Relaxed surfaces of Ti4O3N (Pm-3m)

Miller indices refer to the conventional cell with roughly a = 4.3 Å. A slab's termination, or an adsorbate's site, needn't be the most stable one. Unless it was free, the lattice is the bulk crystal's, which may come from another functional.

A (100) slab (3 N, 9 O and 12 Ti atoms, net moment 0.4 μB), relaxed in r2SCAN with the first 8 atoms held:
24
Lattice="4.2623 0 0 0 4.2623 0 0 0 25.3557" pbc="T T F"
Ti 0 0 11.612
O 2.131 0 11.612
O 0 2.131 11.612
Ti 2.131 2.131 11.612
O 0 0 13.743
Ti 2.131 0 13.743
Ti 0 2.131 13.743
N 2.131 2.131 13.743
O 2.131 0 7.139
O 0 2.131 7.139
Ti 0 0 7.509
Ti 2.131 2.131 7.515
Ti 2.131 0 9.343
Ti 0 2.131 9.343
N 2.131 2.131 9.533
O 0 0 9.551
O 2.131 0 15.836
O 0 2.131 15.836
Ti 2.131 2.131 15.912
Ti 0 0 16.045
Ti 2.131 0 17.882
Ti 0 2.131 17.882
N 2.131 2.131 18.146
O 0 0 18.182

A (310) slab (8 N, 24 O and 32 Ti atoms, net moment 0.4 μB), relaxed in r2SCAN with the first 24 atoms held:
64
Lattice="4.2623 0 0 0 13.4786 0 0 0 26.1568" pbc="T T F"
Ti 0 1.348 11.394
O 2.131 1.348 11.394
Ti 0 8.087 11.394
N 2.131 8.087 11.394
O 0 6.065 12.067
Ti 2.131 6.065 12.067
O 0 12.805 12.067
Ti 2.131 12.805 12.067
Ti 0 4.044 12.741
N 2.131 4.044 12.741
Ti 0 10.783 12.741
O 2.131 10.783 12.741
O 0 2.022 13.415
Ti 2.131 2.022 13.415
O 0 8.761 13.415
Ti 2.131 8.761 13.415
Ti 0 0 14.089
N 2.131 0 14.089
Ti 0 6.739 14.089
O 2.131 6.739 14.089
O 0 4.717 14.763
Ti 2.131 4.717 14.763
O 0 11.457 14.763
Ti 2.131 11.457 14.763
O 2.131 13.086 7.32
Ti 0 13.154 7.576
O 0 11.106 7.866
Ti 2.131 11.252 8.257
O 2.131 9.205 8.511
Ti 0 2.591 8.845
N 2.131 2.563 8.868
Ti 0 9.326 8.93
Ti 2.131 0.587 9.096
O 0 7.302 9.214
O 0 0.617 9.416
Ti 2.131 7.431 9.543
Ti 0 12.083 9.871
O 2.131 5.421 9.997
Ti 0 5.442 10.06
N 2.131 12.131 10.114
Ti 2.131 10.055 10.599
O 0 3.408 10.743
Ti 2.131 3.466 10.668
O 0 10.146 10.791
N 2.131 9.389 15.347
O 2.131 2.665 15.413
Ti 0 9.308 15.509
Ti 0 2.847 15.644
O 0 0.82 16.033
Ti 2.131 7.347 16.087
O 0 7.363 16.145
Ti 2.131 0.652 16.178
Ti 0 5.368 16.678
Ti 0 12.277 16.769
N 2.131 5.503 16.914
O 2.131 12.053 16.921
Ti 2.131 10.025 17.185
Ti 2.131 3.474 17.31
O 0 10.235 17.329
O 0 3.614 17.675
Ti 0 1.585 17.943
N 2.131 1.666 18.262
Ti 2.131 13.255 18.564
O 0 13.076 18.676

A (110) slab (4 N, 12 O and 16 Ti atoms, net moment 1.6 μB), relaxed in r2SCAN with the first 12 atoms held:
32
Lattice="4.2623 0 0 0 6.0278 0 0 0 26.7556" pbc="T T F"
Ti 0 0 11.871
O 2.131 0 11.871
Ti 0 3.014 11.871
N 2.131 3.014 11.871
O 0 1.507 13.378
Ti 2.131 1.507 13.378
O 0 4.521 13.378
Ti 2.131 4.521 13.378
Ti 0 0 14.885
N 2.131 0 14.885
Ti 0 3.014 14.885
O 2.131 3.014 14.885
O 0 4.526 7.436
Ti 2.131 4.582 7.692
N 2.131 0.084 8.84
O 2.131 2.913 8.775
Ti 0 3.073 8.892
Ti 0 6.02 8.917
Ti 2.131 1.513 10.238
Ti 2.131 4.464 10.263
O 0 1.519 10.378
O 0 4.528 10.425
O 0 1.514 16.33
O 0 4.533 16.378
Ti 2.131 1.451 16.493
Ti 2.131 4.526 16.518
Ti 0 3.006 17.838
Ti 0 0.059 17.864
N 2.131 3.098 17.916
O 2.131 5.927 17.98
Ti 2.131 1.568 19.063
O 0 1.512 19.319
